Relaxed point defects in Hf2ScLi4N5 (P21/c)

Each is one defect in a periodic cell, named by the atoms that it adds and removes. Nearby atoms may have rearranged, and its site needn't be the most stable one. Unless it was free, the lattice is the bulk crystal's, which may come from another functional.

One N vacancy (Hf16Li32N39Sc8), relaxed in r2SCAN:
95
Lattice="0.7692 6.4638 -5.5459 0.7692 -6.4638 -5.5459 -15.1101 0 11.0882" pbc="T T T"
Hf -0.123 0.786 -8.955
N -1.382 -0.773 -8.231
Li -2.386 0.785 -7.378
Hf -0.543 -4.021 -6.187
Sc -0.513 -0.812 -6.192
Hf -0.538 2.447 -6.183
Li -3.887 0.819 -5.703
N -1.772 -2.456 -5.455
N -1.775 4.009 -5.456
N -1.772 0.834 -5.406
N -4.88 -0.811 -4.924
Li -2.77 -4.022 -4.587
Li -2.75 -0.835 -4.649
Li -2.778 2.444 -4.595
Hf -6.221 0.809 -4.161
N 0.571 2.425 -4.187
Sc -0.884 -2.405 -3.427
N -7.522 -0.808 -3.407
Hf -0.901 0.789 -3.419
Sc -0.893 4.047 -3.436
Li -4.263 -0.794 -2.972
Li -4.272 -4.05 -2.929
Li -4.275 2.414 -2.93
N -2.152 -0.778 -2.683
N -2.143 -4.073 -2.631
Li -8.533 0.794 -2.574
N -2.145 2.397 -2.631
N -5.263 -2.423 -2.151
N -5.263 4.041 -2.151
N -5.268 0.808 -2.145
Li -3.13 -2.395 -1.883
Li -3.129 4.07 -1.883
Li -3.154 0.782 -1.831
Hf -6.59 -4.037 -1.383
Hf -6.57 -0.806 -1.389
N 0.194 0.803 -1.41
Hf -6.596 2.422 -1.388
Li -10.055 0.832 -0.881
Sc -1.271 -0.821 -0.659
N -7.904 -2.421 -0.632
N -7.906 0.809 -0.625
N -7.905 4.035 -0.632
Li -4.643 -2.434 -0.194
Li -4.654 0.823 -0.161
Li -4.643 4.021 -0.195
N -11.044 -0.825 -0.137
Li -8.894 -0.812 0.146
N -2.531 0.84 0.138
Li -8.908 -4.014 0.186
Li -8.902 2.427 0.182
N -5.654 -4.038 0.631
N -5.647 -0.807 0.621
Sc -12.361 0.812 0.553
N -5.651 2.424 0.631
Li -3.513 -0.825 0.893
Hf -6.962 -2.422 1.384
N -13.744 -0.802 1.415
Hf -6.975 0.808 1.385
Hf -6.961 4.039 1.384
Li -10.386 -0.832 1.798
Li -10.389 2.458 1.847
Li -10.431 -4.067 1.864
N -8.296 -4.039 2.147
N -8.292 -0.807 2.14
N -8.295 2.423 2.149
N -11.424 -2.384 2.637
Li -5.027 -0.795 2.573
N -11.415 4.06 2.632
Li -9.283 -2.415 2.943
Li -9.28 4.061 2.947
Li -9.229 0.795 2.979
Sc -12.68 -4.069 3.405
N -6.036 0.807 3.404
Hf -12.759 -0.897 3.465
Sc -12.76 2.476 3.46
N -14.135 0.796 4.122
N -14.132 -2.403 4.17
Hf -7.333 -0.812 4.16
N -14.141 4.022 4.18
Li -10.801 -2.449 4.599
Li -10.804 4.012 4.597
Li -10.816 0.827 4.719
N -8.682 0.809 4.922
N -11.813 -0.838 5.389
N -11.809 2.455 5.439
N -11.806 -4.025 5.464
Li -9.662 -0.833 5.691
Hf -13.052 -2.47 6.208
Sc -13.086 0.819 6.183
Hf -13.057 4.033 6.193
N -14.52 -4.035 6.895
N -14.53 -0.801 6.969
Li -11.172 -0.783 7.353
N -12.17 0.776 8.224
Hf -13.418 -0.783 8.941
